Relaxed structures from a DFT study of an N vacancy near the interface of pseudomorphic Al0.5Ga0.5N on GaN(0001)

They can include metastable forms and reference structures, such as a clean host or a free molecule. Learned potentials proposed many of the starting structures, and made any amorphous part.

A periodic cell (Al80Ga240N319, charge +1), relaxed in HSE06:
639
Lattice="12.7344 11.0283 0 -12.7344 11.0283 0 0 0 25.6158" pbc="T T T"
N 0.001 1.84 0.729
N -4.777 4.594 0.682
N -1.59 4.596 0.729
N 1.589 4.594 0.685
N 4.776 4.596 0.728
N -6.369 7.351 0.682
N -3.182 7.353 0.727
N -0.003 7.351 0.684
N 3.184 7.353 0.728
N 6.364 7.351 0.682
N -11.142 10.112 0.727
N -7.962 10.109 0.682
N -4.774 10.11 0.726
N -1.594 10.108 0.682
N 1.593 10.11 0.727
N 4.772 10.108 0.682
N 7.96 10.111 0.726
N 11.14 10.109 0.682
N -9.554 12.866 0.684
N -6.367 12.868 0.727
N -3.187 12.865 0.681
N 0.001 12.868 0.726
N 3.181 12.865 0.681
N 6.369 12.868 0.726
N 9.548 12.866 0.683
N -4.779 15.622 0.682
N -1.591 15.625 0.726
N 1.589 15.623 0.681
N 4.777 15.625 0.726
N -3.183 18.382 0.726
N -0.003 18.381 0.681
N 3.185 18.383 0.726
Ga -3.19 3.674 1.336
Ga 3.178 3.674 1.337
Ga -4.781 6.431 1.335
Ga 1.586 6.431 1.337
Ga 4.779 6.436 1.349
Ga -9.547 9.194 1.348
Ga -6.373 9.188 1.334
Ga -3.179 9.193 1.348
Ga -0.006 9.188 1.335
Ga 3.188 9.193 1.349
Ga 6.361 9.188 1.334
Ga 9.555 9.194 1.348
Ga -7.965 11.945 1.335
Ga -1.598 11.945 1.334
Ga 4.769 11.945 1.334
Ga 11.137 11.945 1.336
Ga -4.771 11.95 1.348
Ga 1.596 11.951 1.347
Ga 7.963 11.951 1.348
Ga -6.363 14.708 1.349
Ga -3.189 14.702 1.334
Ga 0.004 14.708 1.347
Ga 3.178 14.702 1.333
Ga 6.371 14.708 1.348
Ga -4.781 17.459 1.334
Ga -1.588 17.465 1.347
Ga 1.586 17.459 1.333
Ga 4.78 17.465 1.347
Ga -0.006 20.216 1.335
Ga 0.004 3.679 1.351
Ga -1.588 6.436 1.35
Ga -11.138 11.951 1.35
N -3.186 3.675 3.299
N 0.001 3.677 3.309
N 3.18 3.675 3.3
N -4.778 6.432 3.297
N -1.591 6.434 3.308
N 1.588 6.431 3.3
N 4.775 6.434 3.307
N -9.55 9.192 3.305
N -6.37 9.189 3.296
N -3.183 9.191 3.305
N -0.003 9.188 3.298
N 3.184 9.191 3.306
N 6.364 9.189 3.296
N 9.552 9.192 3.305
N -11.142 11.949 3.308
N -7.963 11.947 3.298
N -4.775 11.948 3.304
N -1.595 11.946 3.296
N 1.592 11.948 3.304
N 4.772 11.946 3.296
N 7.96 11.949 3.305
N 11.14 11.947 3.299
N -6.367 14.706 3.306
N -3.187 14.703 3.296
N 0.001 14.706 3.303
N 3.181 14.703 3.295
N 6.368 14.706 3.304
N -4.779 17.46 3.296
N -1.591 17.463 3.304
N 1.589 17.461 3.295
N 4.776 17.463 3.304
N -0.003 20.218 3.297
Ga -0.002 1.837 3.933
Ga -4.776 4.596 3.934
Ga -1.594 4.595 3.933
Ga 1.592 4.596 3.937
Ga 4.773 4.594 3.933
Ga -6.368 7.353 3.933
Ga -3.186 7.352 3.931
Ga 0 7.353 3.937
Ga 3.181 7.352 3.933
Ga 6.367 7.353 3.933
Ga -11.145 10.109 3.931
Ga -7.959 10.11 3.934
Ga -4.778 10.109 3.93
Ga -1.592 10.11 3.934
Ga 1.589 10.109 3.93
Ga 4.775 10.11 3.933
Ga 7.957 10.109 3.93
Ga 11.142 10.11 3.934
Ga -9.551 12.867 3.937
Ga -6.369 12.866 3.931
Ga -3.184 12.867 3.933
Ga -0.002 12.866 3.93
Ga 3.183 12.867 3.933
Ga 6.364 12.866 3.93
Ga 9.55 12.867 3.935
Ga -4.775 15.624 3.933
Ga -1.594 15.623 3.929
Ga 1.591 15.624 3.933
Ga 4.773 15.623 3.929
Ga -3.186 18.38 3.93
Ga 0 18.381 3.933
Ga 3.181 18.38 3.93
N -0.002 1.838 5.897
N -4.777 4.595 5.895
N -1.594 4.594 5.897
N 1.59 4.595 5.9
N 4.772 4.594 5.896
N -6.369 7.352 5.893
N -3.185 7.351 5.894
N -0.001 7.351 5.899
N 3.18 7.351 5.896
N 6.365 7.352 5.894
N -11.145 10.11 5.894
N -7.961 10.11 5.894
N -4.777 10.109 5.892
N -1.593 10.109 5.894
N 1.59 10.109 5.892
N 4.773 10.109 5.893
N 7.957 10.109 5.891
N 11.141 10.11 5.895
N -9.553 12.867 5.899
N -6.369 12.866 5.892
N -3.185 12.866 5.893
N -0.002 12.866 5.891
N 3.182 12.866 5.892
N 6.365 12.866 5.891
N 9.549 12.866 5.897
N -4.777 15.623 5.893
N -1.594 15.623 5.891
N 1.59 15.624 5.892
N 4.773 15.623 5.891
N -3.186 18.38 5.891
N -0.001 18.381 5.893
N 3.181 18.381 5.891
Ga -3.187 3.676 6.524
Ga -0.003 3.675 6.524
Ga 3.182 3.677 6.528
Ga -4.778 6.434 6.523
Ga -1.595 6.433 6.525
Ga 1.591 6.432 6.528
Ga 4.774 6.433 6.524
Ga -9.553 9.189 6.523
Ga -6.368 9.19 6.523
Ga -3.186 9.191 6.523
Ga -0.001 9.192 6.524
Ga 3.181 9.191 6.523
Ga 6.365 9.19 6.523
Ga 9.548 9.189 6.522
Ga -11.145 11.946 6.525
Ga -7.959 11.947 6.524
Ga -4.777 11.947 6.523
Ga -1.593 11.948 6.523
Ga 1.589 11.948 6.522
Ga 4.773 11.948 6.522
Ga 7.955 11.946 6.522
Ga 11.14 11.946 6.524
Ga -6.368 14.704 6.523
Ga -3.184 14.704 6.523
Ga -0.002 14.704 6.522
Ga 3.182 14.705 6.523
Ga 6.363 14.704 6.522
Ga -4.776 17.461 6.523
Ga -1.594 17.461 6.523
Ga 1.59 17.461 6.523
Ga 4.773 17.461 6.523
Ga -0.002 20.217 6.523
N -3.185 3.676 8.489
N -0.004 3.675 8.495
N 3.177 3.678 8.496
N -4.777 6.433 8.484
N -1.594 6.43 8.493
N 1.589 6.428 8.496
N 4.773 6.433 8.487
N -9.553 9.191 8.486
N -6.369 9.19 8.483
N -3.185 9.189 8.486
N -0.002 9.19 8.484
N 3.18 9.189 8.486
N 6.364 9.19 8.482
N 9.548 9.19 8.485
N -11.147 11.948 8.493
N -7.961 11.947 8.484
N -4.777 11.946 8.485
N -1.593 11.947 8.482
N 1.589 11.947 8.484
N 4.772 11.947 8.482
N 7.955 11.946 8.485
N 11.141 11.947 8.489
N -6.37 14.703 8.486
N -3.185 14.704 8.482
N -0.002 14.704 8.484
N 3.181 14.704 8.482
N 6.364 14.704 8.485
N -4.777 17.461 8.482
N -1.594 17.461 8.484
N 1.59 17.462 8.482
N 4.773 17.461 8.485
N -0.002 20.218 8.484
Ga -0.005 1.836 9.112
Ga -4.781 4.596 9.111
Ga -1.597 4.593 9.112
Ga 1.586 4.592 9.118
Ga 4.776 4.596 9.115
Ga -6.37 7.353 9.113
Ga -3.189 7.353 9.115
Ga -0.002 7.356 9.113
Ga 3.183 7.353 9.115
Ga 6.368 7.353 9.113
Ga -11.146 10.105 9.115
Ga -7.959 10.108 9.113
Ga -4.778 10.108 9.116
Ga -1.593 10.111 9.113
Ga 1.588 10.111 9.115
Ga 4.774 10.11 9.112
Ga 7.955 10.107 9.114
Ga 11.141 10.105 9.111
Ga -9.549 12.864 9.113
Ga -6.368 12.864 9.115
Ga -3.184 12.867 9.113
Ga -0.003 12.866 9.116
Ga 3.182 12.867 9.113
Ga 6.361 12.865 9.114
Ga 9.545 12.864 9.11
Ga -4.774 15.623 9.113
Ga -1.594 15.622 9.116
Ga 1.59 15.624 9.113
Ga 4.77 15.623 9.115
Ga -3.186 18.378 9.115
Ga -0.001 18.379 9.113
Ga 3.18 18.379 9.116
N -0.009 1.839 11.096
N -4.777 4.596 11.072
N -1.597 4.588 11.096
N 1.576 4.586 11.112
N 4.77 4.593 11.081
N -3.187 7.348 11.08
N 3.179 7.348 11.081
N -6.367 7.353 11.072
N 0 7.353 11.075
N 6.368 7.353 11.072
N -11.149 10.11 11.08
N -7.959 10.11 11.072
N -4.779 10.106 11.078
N -1.592 10.11 11.072
N 1.587 10.108 11.078
N 4.776 10.11 11.072
N 7.953 10.106 11.077
N 11.142 10.109 11.072
N -9.55 12.867 11.075
N -6.371 12.864 11.078
N -3.183 12.867 11.072
N -0.005 12.865 11.078
N 3.183 12.868 11.072
N 6.361 12.865 11.076
N 9.546 12.865 11.071
N -4.775 15.624 11.072
N -1.596 15.622 11.077
N 1.592 15.625 11.072
N 4.77 15.623 11.077
N -3.188 18.378 11.077
N 0 18.382 11.072
N 3.178 18.38 11.078
Ga -3.202 3.667 11.705
Ga -0.017 3.667 11.701
Ga 3.189 3.668 11.706
Ga -4.783 6.432 11.711
Ga -1.592 6.44 11.697
Ga 1.587 6.442 11.706
Ga 4.779 6.436 11.701
Ga -9.55 9.19 11.702
Ga -6.371 9.188 11.713
Ga -3.183 9.192 11.702
Ga -0.004 9.194 11.713
Ga 3.184 9.195 11.699
Ga 6.362 9.188 11.713
Ga 9.547 9.188 11.701
Ga -11.137 11.945 11.697
Ga -7.958 11.943 11.713
Ga -4.773 11.947 11.703
Ga -1.596 11.947 11.714
Ga 4.769 11.946 11.713
Ga 7.951 11.944 11.701
Ga 11.125 11.937 11.705
Ga 1.591 11.95 11.703
Ga -6.362 14.703 11.7
Ga -3.186 14.702 11.714
Ga 0 14.705 11.703
Ga 3.178 14.703 11.714
Ga 6.361 14.705 11.701
Ga -4.778 17.459 11.713
Ga -1.592 17.461 11.703
Ga 1.588 17.459 11.714
Ga 4.774 17.463 11.703
Ga -0.005 20.214 11.712
N -3.213 3.652 13.676
N 3.157 3.659 13.679
N -4.804 6.414 13.681
N -1.546 6.428 13.655
N 1.563 6.42 13.679
N 4.807 6.451 13.659
N -9.526 9.217 13.658
N -6.399 9.174 13.682
N -3.149 9.199 13.658
N -0.03 9.168 13.682
N 3.213 9.212 13.656
N 6.335 9.173 13.681
N 9.579 9.21 13.657
N -7.993 11.933 13.682
N -1.623 11.927 13.682
N 4.743 11.931 13.681
N 11.106 11.936 13.676
N -11.124 11.991 13.655
N -4.744 11.962 13.658
N 1.621 11.965 13.658
N 7.986 11.965 13.656
N -6.333 14.719 13.656
N -3.213 14.686 13.682
N 0.03 14.723 13.658
N 3.152 14.688 13.682
N 6.397 14.722 13.657
N -4.806 17.444 13.682
N 1.561 17.446 13.682
N -1.562 17.481 13.658
N 4.804 17.482 13.658
N -0.032 20.206 13.681
Ga -0.017 1.825 14.267
Al -4.787 4.598 14.264
Ga -1.612 4.588 14.267
Ga 4.807 4.603 14.28
Al 1.716 4.667 14.299
Al -6.371 7.353 14.263
Ga -3.186 7.35 14.278
Al -0.001 7.356 14.268
Ga 3.206 7.375 14.28
Al 6.372 7.355 14.265
Ga -11.146 10.109 14.278
Al -7.96 10.109 14.264
Ga -4.772 10.108 14.277
Al -1.593 10.109 14.264
Ga 1.592 10.115 14.278
Al 4.776 10.114 14.264
Ga 7.958 10.11 14.277
Al 11.138 10.101 14.264
Al -9.548 12.863 14.268
Ga -6.361 12.864 14.278
Al -3.184 12.865 14.264
Ga 0.001 12.869 14.277
Al 3.18 12.867 14.264
Ga 6.365 12.868 14.277
Al 9.537 12.86 14.264
Al -4.77 15.623 14.264
Ga -1.589 15.625 14.277
Al 1.589 15.624 14.264
Ga 4.774 15.627 14.277
Ga -3.181 18.381 14.277
Al -0.002 18.379 14.263
Ga 3.183 18.384 14.277
N 1.557 4.575 16.146
N 0.028 1.87 16.21
N -4.805 4.576 16.157
N -1.551 4.604 16.21
N 4.803 4.612 16.233
N -6.398 7.333 16.158
N -0.03 7.334 16.157
N 6.334 7.334 16.159
N -3.151 7.365 16.23
N 3.212 7.368 16.233
N -11.116 10.133 16.231
N -7.992 10.092 16.159
N -4.746 10.124 16.234
N -1.624 10.089 16.159
N 1.62 10.126 16.234
N 4.743 10.091 16.159
N 7.987 10.127 16.234
N 11.11 10.096 16.157
N -9.582 12.85 16.157
N -3.216 12.848 16.159
N 3.151 12.848 16.159
N 9.516 12.848 16.155
N -6.338 12.883 16.234
N 0.028 12.883 16.235
N 6.395 12.884 16.234
N -4.808 15.606 16.159
N -1.563 15.641 16.235
N 1.559 15.606 16.159
N 4.805 15.642 16.234
N -3.155 18.399 16.234
N -0.033 18.365 16.159
N 3.212 18.4 16.234
Ga -3.199 3.666 16.803
Al 0.006 3.68 16.801
Ga 3.188 3.662 16.814
Ga -4.786 6.428 16.806
Al -1.584 6.441 16.796
Ga 1.581 6.445 16.814
Al 4.784 6.439 16.804
Al -9.545 9.195 16.8
Ga -6.376 9.185 16.805
Al -3.177 9.193 16.8
Ga -0.01 9.192 16.807
Al 3.189 9.199 16.803
Ga 6.357 9.186 16.806
Al 9.554 9.194 16.8
Ga -7.963 11.939 16.807
Al -4.768 11.949 16.8
Ga -1.601 11.943 16.805
Ga 4.764 11.944 16.805
Al 7.959 11.949 16.801
Ga 11.125 11.941 16.803
Al -11.132 11.952 16.796
Al 1.596 11.953 16.801
Al -6.357 14.706 16.803
Ga -3.191 14.699 16.805
Al 0.005 14.709 16.8
Ga 3.174 14.701 16.805
Al 6.37 14.708 16.8
Ga -4.783 17.457 16.806
Al -1.587 17.465 16.8
Ga 1.582 17.457 16.805
Al 4.78 17.466 16.8
Ga -0.01 20.213 16.806
N 0.037 3.698 18.685
N -1.556 6.449 18.686
N 4.809 6.453 18.694
N -9.518 9.213 18.692
N -3.149 9.208 18.692
N 3.218 9.209 18.694
N 9.585 9.213 18.692
N -11.112 11.972 18.686
N -4.742 11.967 18.693
N 1.626 11.967 18.694
N 7.994 11.969 18.692
N -6.334 14.725 18.694
N 0.034 14.725 18.694
N 6.403 14.725 18.692
N -1.558 17.483 18.693
N 4.809 17.483 18.693
N -3.211 3.66 18.756
N 3.15 3.66 18.761
N -4.806 6.415 18.761
N 1.561 6.413 18.761
N -6.399 9.173 18.762
N -0.032 9.17 18.762
N 6.336 9.173 18.763
N -7.992 11.931 18.762
N -1.624 11.928 18.763
N 4.744 11.93 18.763
N 11.114 11.933 18.756
N -3.216 14.687 18.763
N 3.152 14.687 18.762
N -4.807 17.444 18.763
N 1.56 17.445 18.762
N -0.032 20.203 18.761
Ga 0.009 1.845 19.337
Al -4.781 4.593 19.333
Ga -1.583 4.601 19.337
Al 1.586 4.593 19.338
Ga 4.787 4.602 19.338
Al -6.374 7.35 19.333
Al -0.007 7.35 19.335
Ga -3.175 7.357 19.334
Ga 3.195 7.359 19.338
Al 6.363 7.35 19.335
Ga -11.135 10.116 19.334
Al -7.965 10.106 19.334
Ga -4.767 10.114 19.335
Al -1.598 10.106 19.334
Ga 1.6 10.116 19.336
Al 4.77 10.107 19.334
Ga 7.967 10.115 19.335
Al 11.137 10.107 19.333
Al -9.557 12.862 19.335
Ga -6.358 12.871 19.336
Al -3.189 12.863 19.334
Ga 0.008 12.872 19.335
Al 3.178 12.864 19.334
Ga 6.375 12.872 19.335
Al 9.545 12.864 19.333
Al -4.78 15.621 19.334
Ga -1.583 15.629 19.334
Al 1.586 15.621 19.333
Ga 4.783 15.63 19.334
Ga -3.175 18.386 19.335
Al -0.006 18.378 19.333
Ga 3.191 18.387 19.334
N -4.809 4.575 21.223
N 1.556 4.575 21.225
N -6.401 7.332 21.224
N -0.035 7.331 21.224
N 6.331 7.332 21.226
N -7.994 10.09 21.224
N -1.627 10.088 21.225
N 4.74 10.089 21.225
N 11.107 10.092 21.223
N -9.587 12.847 21.224
N -3.219 12.846 21.225
N 3.149 12.847 21.225
N 9.517 12.848 21.222
N -4.811 15.604 21.225
N 1.557 15.604 21.225
N -0.035 18.363 21.224
N 0.03 1.858 21.293
N -1.56 4.613 21.293
N 4.804 4.613 21.295
N -3.152 7.369 21.292
N 3.213 7.37 21.295
N -11.113 10.13 21.292
N -4.745 10.127 21.294
N 1.622 10.127 21.295
N 7.989 10.128 21.294
N -6.338 12.884 21.294
N 0.03 12.884 21.294
N 6.398 12.885 21.294
N -1.562 15.642 21.294
N 4.806 15.642 21.294
N -3.154 18.4 21.294
N 3.214 18.4 21.294
Ga -3.194 3.671 21.866
Al 0.005 3.68 21.869
Ga 3.174 3.671 21.867
Ga -4.785 6.428 21.864
Al -1.586 6.437 21.868
Ga 1.581 6.428 21.867
Al 4.781 6.437 21.868
Al -9.546 9.195 21.866
Ga -6.377 9.185 21.865
Al -3.178 9.193 21.866
Ga -0.011 9.185 21.865
Al 3.189 9.194 21.867
Ga 6.357 9.185 21.865
Al 9.556 9.195 21.866
Ga -7.969 11.942 21.865
Ga -1.602 11.942 21.864
Ga 4.765 11.942 21.865
Ga 11.132 11.943 21.866
Al -11.137 11.951 21.868
Al -4.77 11.951 21.866
Al 1.597 11.951 21.866
Al 7.964 11.951 21.866
Al -6.361 14.708 21.867
Ga -3.194 14.699 21.864
Al 0.005 14.708 21.865
Ga 3.173 14.7 21.864
Al 6.373 14.708 21.865
Ga -4.785 17.456 21.865
Al -1.587 17.466 21.865
Ga 1.582 17.457 21.864
Al 4.781 17.466 21.865
Ga -0.01 20.214 21.864
N -3.217 3.657 23.823
N 0.035 3.697 23.762
N 3.149 3.657 23.823
N -4.809 6.414 23.822
N 1.557 6.414 23.824
N -1.557 6.453 23.761
N 4.81 6.454 23.761
N -9.517 9.212 23.76
N -6.402 9.171 23.822
N -3.149 9.21 23.76
N -0.034 9.17 23.823
N 3.219 9.21 23.761
N 6.333 9.171 23.823
N 9.586 9.212 23.76
N -7.994 11.929 23.823
N -1.626 11.928 23.822
N 4.742 11.928 23.822
N 11.109 11.929 23.823
N -11.108 11.969 23.761
N -4.741 11.968 23.76
N 1.627 11.968 23.76
N 7.995 11.969 23.76
N -6.333 14.725 23.761
N -3.218 14.685 23.822
N 0.035 14.725 23.76
N 3.15 14.686 23.822
N 6.403 14.726 23.76
N -4.81 17.443 23.823
N 1.558 17.443 23.822
N -1.557 17.483 23.76
N 4.81 17.483 23.76
N -0.034 20.201 23.822
Ga 0.005 1.842 24.393
Al -4.779 4.594 24.399
Ga -1.587 4.599 24.393
Al 1.588 4.594 24.401
Ga 4.781 4.599 24.392
Al -6.371 7.351 24.398
Ga -3.179 7.356 24.391
Al -0.004 7.351 24.401
Ga 3.189 7.356 24.392
Al 6.363 7.351 24.399
Ga -11.138 10.113 24.391
Al -7.963 10.108 24.399
Ga -4.77 10.113 24.39
Al -1.596 10.107 24.399
Ga 1.597 10.113 24.39
Al 4.772 10.108 24.399
Ga 7.964 10.113 24.39
Al 11.139 10.108 24.399
Al -9.555 12.865 24.401
Ga -6.362 12.87 24.39
Al -3.188 12.865 24.398
Ga 0.005 12.87 24.389
Al 3.18 12.865 24.398
Ga 6.372 12.87 24.39
Al 9.547 12.865 24.4
Al -4.779 15.622 24.399
Ga -1.587 15.627 24.389
Al 1.588 15.622 24.398
Ga 4.78 15.627 24.389
Ga -3.178 18.384 24.39
Al -0.004 18.379 24.398
Ga 3.189 18.384 24.389
